Relaxed structures: Fm-3m RbCl(110) on I4/mmm Dy2O2Te(101)

5 cells of RbCl(110) on 6 of Dy2O2Te(101), with [1-11] along [010]; the film is strained by +3.0% and −3.0% in the plane and −0.4% along its normal. The learned potential PET-MAD placed the film on the substrate, for up to three pairs of terminations. DFT then relaxed up to 6 Å on each side of the interface, with the rest of the substrate held and the rest of the film rigid, and the same atoms of each slab alone.

The interface (40 Cl, 72 Dy, 72 O, 40 Rb and 36 Te atoms), relaxed in r2SCAN+rVV10:
260
Lattice="-11.6956 0 0 -3.8985 -12.9688 0 0 0 53.76" pbc="T T F"
Dy -11.694 -11.398 7.199
Dy -7.796 -11.398 7.199
Dy -3.897 -11.398 7.199
O -13.645 -10.435 7.202
O -9.746 -10.435 7.202
O -5.848 -10.435 7.202
Dy -9.745 -4.914 7.199
Dy -5.847 -4.914 7.199
Dy -1.948 -4.914 7.199
O -11.695 -3.951 7.202
O -7.797 -3.951 7.202
O -3.898 -3.951 7.202
Te -11.698 -7.241 8.176
Te -7.799 -7.241 8.176
Te -3.901 -7.241 8.176
Te -9.749 -0.757 8.176
Te -5.85 -0.757 8.176
Te -1.951 -0.757 8.176
O -11.695 -10.698 9.175
O -7.797 -10.698 9.175
O -3.898 -10.698 9.175
O -9.746 -4.213 9.175
O -5.848 -4.213 9.175
O -1.949 -4.213 9.175
Dy -13.645 -9.652 9.368
Dy -9.746 -9.652 9.368
Dy -5.848 -9.652 9.368
Dy -11.696 -3.167 9.368
Dy -7.797 -3.167 9.368
Dy -3.899 -3.167 9.368
Dy -11.695 -12.323 10.716
Dy -7.797 -12.323 10.716
Dy -3.898 -12.323 10.716
Dy -9.746 -5.839 10.716
Dy -5.848 -5.839 10.716
Dy -1.949 -5.839 10.716
O -13.644 -11.234 10.989
O -9.746 -11.234 10.989
O -5.847 -11.234 10.989
O -11.695 -4.75 10.989
O -7.797 -4.75 10.989
O -3.898 -4.75 10.989
Te -11.696 -8.281 11.923
Te -7.797 -8.281 11.923
Te -3.898 -8.281 11.923
Te -9.746 -1.797 11.923
Te -5.848 -1.797 11.923
Te -1.949 -1.797 11.923
O -11.696 -11.816 12.853
O -7.797 -11.816 12.853
O -3.899 -11.816 12.853
O -9.746 -5.332 12.853
O -5.848 -5.332 12.853
O -1.949 -5.332 12.853
Dy -13.645 -10.781 13.179
Dy -9.746 -10.781 13.179
Dy -5.848 -10.781 13.179
Dy -11.696 -4.297 13.179
Dy -7.797 -4.297 13.179
Dy -3.898 -4.297 13.179
Dy -13.645 -6.953 14.386
Dy -9.746 -6.953 14.386
Dy -5.848 -6.953 14.386
Dy -11.696 -0.469 14.386
Dy -7.797 -0.469 14.386
Dy -3.899 -0.469 14.386
O -13.645 -12.402 14.712
O -9.746 -12.402 14.712
O -5.848 -12.402 14.712
O -11.696 -5.918 14.712
O -7.797 -5.918 14.712
O -3.898 -5.918 14.712
Te -11.696 -9.453 15.641
Te -7.797 -9.453 15.641
Te -3.898 -9.453 15.641
Te -9.746 -2.969 15.641
Te -5.848 -2.969 15.641
Te -1.949 -2.969 15.641
O -13.645 -6.504 16.571
O -9.746 -6.504 16.571
O -5.848 -6.504 16.571
O -11.696 -0.019 16.571
O -7.797 -0.019 16.571
O -3.898 -0.019 16.571
Dy -13.645 -11.953 16.897
Dy -9.746 -11.953 16.897
Dy -5.848 -11.953 16.897
Dy -11.696 -5.469 16.897
Dy -7.797 -5.469 16.897
Dy -3.898 -5.469 16.897
Dy -13.645 -8.125 18.104
Dy -9.746 -8.125 18.104
Dy -5.848 -8.125 18.104
Dy -11.696 -1.641 18.104
Dy -7.797 -1.641 18.104
Dy -3.899 -1.641 18.104
O -11.696 -7.09 18.43
O -7.797 -7.09 18.43
O -3.899 -7.09 18.43
O -9.746 -0.605 18.43
O -5.848 -0.605 18.43
O -1.949 -0.605 18.43
Te -11.696 -10.625 19.36
Te -7.797 -10.625 19.36
Te -3.899 -10.625 19.36
Te -9.746 -4.14 19.36
Te -5.848 -4.14 19.36
Te -1.949 -4.14 19.36
O -13.645 -7.676 20.289
O -9.746 -7.676 20.289
O -5.848 -7.676 20.289
O -11.696 -1.191 20.289
O -7.797 -1.191 20.289
O -3.898 -1.191 20.289
Dy -11.696 -6.64 20.615
Dy -7.797 -6.64 20.615
Dy -3.898 -6.64 20.615
Dy -9.746 -0.156 20.615
Dy -5.848 -0.156 20.615
Dy -1.949 -0.156 20.615
Dy -13.645 -9.297 21.822
Dy -9.746 -9.297 21.822
Dy -5.848 -9.297 21.822
Dy -11.696 -2.812 21.822
Dy -7.797 -2.812 21.822
Dy -3.898 -2.812 21.822
O -11.696 -8.262 22.148
O -7.797 -8.262 22.148
O -3.898 -8.262 22.148
O -9.746 -1.777 22.148
O -5.848 -1.777 22.148
O -1.949 -1.777 22.148
Te -5.859 -5.274 23
Te -11.679 -11.786 23.096
Te -7.779 -11.773 23.076
Te -3.88 -11.796 23.104
Te -9.752 -5.307 23.086
Te -1.957 -5.333 23.209
O -13.628 -8.834 24.027
O -9.732 -8.829 24.02
O -5.839 -8.834 23.989
O -11.712 -2.363 24.016
O -7.811 -2.351 24.011
O -3.917 -2.334 24
Dy -11.672 -7.791 24.317
Dy -3.899 -7.779 24.296
Dy -7.779 -7.723 24.26
Dy -9.76 -1.306 24.311
Dy -1.962 -1.281 24.299
Dy -5.866 -1.246 24.273
Dy -13.646 -10.449 25.613
Dy -5.853 -10.39 25.639
Dy -7.812 -3.937 25.635
Dy -3.936 -3.915 25.615
Dy -9.668 -10.368 25.695
Dy -11.741 -3.943 25.656
O -3.899 -9.396 25.823
O -7.752 -9.292 25.809
O -9.78 -2.931 25.843
O -5.871 -2.852 25.805
O -1.994 -2.901 25.828
O -11.668 -9.415 25.866
Te -5.759 -6.343 26.614
Te -7.831 -12.823 26.808
Te -11.777 -12.881 26.866
Te -3.967 -12.914 26.852
Te -9.836 -6.331 26.871
Te -1.95 -6.395 27.155
O -13.673 -9.811 27.728
O -9.591 -9.559 27.802
O -5.87 -9.637 27.797
Dy -7.719 -8.46 27.779
O -11.783 -3.253 27.81
O -7.767 -3.216 27.759
O -3.987 -3.205 27.771
Dy -5.899 -2.14 27.777
Dy -11.699 -8.866 27.912
Dy -3.852 -8.716 27.868
Dy -9.762 -2.339 27.902
Dy -2.016 -2.211 27.858
Rb -13.931 -12.022 29.778
Rb -5.896 -11.468 29.839
Rb -4.53 -4.911 29.915
Rb -11.873 -5.142 30.001
Cl -11.504 -10.361 30.213
Cl -7.044 -7.04 30.24
Cl -2.735 -1.58 30.445
Cl -3.605 -9.143 30.558
Cl -10.054 -2.479 30.626
Rb -9.029 -9.107 31.102
Cl -6.188 -2.82 32.158
Rb -8.602 -4.763 32.506
Cl -2.677 -5.061 32.573
Rb -4.9 -0.032 32.641
Cl -10.74 -7.181 32.748
Rb -4.981 -7.514 32.824
Rb -0.845 -2.206 32.845
Cl -14.608 -12.492 32.91
Cl -6.9 -10.366 32.85
Rb -12.842 -9.801 32.876
Cl -10.74 -11.34 35.057
Rb -4.892 -11.34 35.057
Rb -8.791 -8.746 35.057
Cl -2.943 -8.746 35.057
Rb -12.689 -6.152 35.057
Cl -6.842 -6.152 35.057
Cl -10.74 -3.558 35.057
Rb -4.892 -3.558 35.057
Rb -8.791 -0.965 35.057
Cl -2.943 -0.965 35.057
Cl -14.639 -12.637 37.365
Rb -8.791 -12.637 37.365
Rb -12.689 -10.043 37.365
Cl -6.842 -10.043 37.365
Cl -10.74 -7.449 37.365
Rb -4.892 -7.449 37.365
Rb -8.791 -4.855 37.365
Cl -2.943 -4.855 37.365
Cl -6.842 -2.262 37.365
Rb -0.994 -2.262 37.365
Cl -10.74 -11.34 39.673
Rb -4.892 -11.34 39.673
Rb -8.791 -8.746 39.673
Cl -2.943 -8.746 39.673
Rb -12.689 -6.152 39.673
Cl -6.842 -6.152 39.673
Cl -10.74 -3.558 39.673
Rb -4.892 -3.558 39.673
Rb -8.791 -0.965 39.673
Cl -2.943 -0.965 39.673
Cl -14.639 -12.637 41.982
Rb -8.791 -12.637 41.982
Rb -12.689 -10.043 41.982
Cl -6.842 -10.043 41.982
Cl -10.74 -7.449 41.982
Rb -4.892 -7.449 41.982
Rb -8.791 -4.855 41.982
Cl -2.943 -4.855 41.982
Cl -6.842 -2.262 41.982
Rb -0.994 -2.262 41.982
Cl -10.737 -11.329 44.347
Rb -4.884 -11.334 44.313
Rb -8.782 -8.74 44.313
Cl -2.94 -8.735 44.347
Rb -12.681 -6.146 44.313
Cl -6.839 -6.141 44.347
Rb -4.884 -3.552 44.313
Cl -10.737 -3.547 44.347
Rb -8.782 -0.959 44.313
Cl -2.94 -0.954 44.347
Cl -14.634 -12.636 46.527
Rb -8.793 -12.632 46.522
Rb -12.691 -10.038 46.522
Cl -6.837 -10.043 46.527
Cl -10.736 -7.449 46.527
Rb -4.894 -7.445 46.522
Rb -8.793 -4.851 46.522
Cl -2.939 -4.855 46.527
Cl -6.837 -2.261 46.527
Rb -0.996 -2.257 46.522

The strained slab of Fm-3m RbCl(110) alone (40 Cl and 40 Rb atoms), relaxed in r2SCAN+rVV10:
80
Lattice="-11.6956 0 0 -3.8985 -12.9688 0 0 0 30.24" pbc="T T F"
Cl -10.752 -11.342 7.106
Rb -4.909 -11.332 7.135
Rb -8.805 -8.751 7.134
Cl -2.955 -8.744 7.108
Cl -6.855 -6.155 7.106
Rb -12.704 -6.15 7.135
Cl -10.755 -3.557 7.105
Rb -4.911 -3.552 7.134
Rb -8.81 -0.962 7.133
Cl -2.957 -0.959 7.105
Cl -14.655 -12.629 9.312
Rb -8.804 -12.632 9.325
Rb -12.701 -10.041 9.319
Cl -6.855 -10.034 9.319
Cl -10.754 -7.445 9.311
Rb -4.902 -7.443 9.318
Rb -8.802 -4.855 9.315
Cl -2.958 -4.846 9.312
Cl -6.857 -2.257 9.314
Rb -1.006 -2.257 9.318
Cl -10.755 -11.339 11.665
Rb -4.907 -11.339 11.665
Rb -8.806 -8.745 11.665
Cl -2.958 -8.745 11.665
Rb -12.704 -6.151 11.665
Cl -6.856 -6.151 11.665
Cl -10.755 -3.558 11.665
Rb -4.907 -3.558 11.665
Rb -8.806 -0.964 11.665
Cl -2.958 -0.964 11.665
Cl -14.654 -12.636 13.974
Rb -8.806 -12.636 13.974
Rb -12.704 -10.042 13.974
Cl -6.857 -10.042 13.974
Cl -10.755 -7.448 13.974
Rb -4.907 -7.448 13.974
Rb -8.806 -4.855 13.974
Cl -2.958 -4.855 13.974
Cl -6.857 -2.261 13.974
Rb -1.009 -2.261 13.974
Cl -10.755 -11.339 16.282
Rb -4.907 -11.339 16.282
Rb -8.806 -8.745 16.282
Cl -2.958 -8.745 16.282
Rb -12.704 -6.151 16.282
Cl -6.856 -6.151 16.282
Cl -10.755 -3.558 16.282
Rb -4.907 -3.558 16.282
Rb -8.806 -0.964 16.282
Cl -2.958 -0.964 16.282
Cl -14.654 -12.636 18.59
Rb -8.806 -12.636 18.59
Rb -12.704 -10.042 18.59
Cl -6.857 -10.042 18.59
Cl -10.755 -7.448 18.59
Rb -4.907 -7.448 18.59
Rb -8.806 -4.855 18.59
Cl -2.958 -4.855 18.59
Cl -6.857 -2.261 18.59
Rb -1.009 -2.261 18.59
Rb -4.899 -11.333 20.921
Rb -8.797 -8.739 20.921
Rb -12.696 -6.145 20.921
Rb -4.899 -3.551 20.921
Rb -8.797 -0.958 20.921
Cl -10.752 -11.328 20.955
Cl -2.955 -8.734 20.955
Cl -6.854 -6.14 20.955
Cl -10.752 -3.546 20.955
Cl -2.955 -0.953 20.955
Cl -14.649 -12.636 23.135
Rb -8.808 -12.631 23.131
Rb -12.706 -10.038 23.131
Cl -6.852 -10.042 23.135
Cl -10.751 -7.448 23.135
Rb -4.909 -7.444 23.131
Rb -8.808 -4.85 23.131
Cl -2.954 -4.854 23.135
Cl -6.852 -2.261 23.135
Rb -1.011 -2.256 23.131
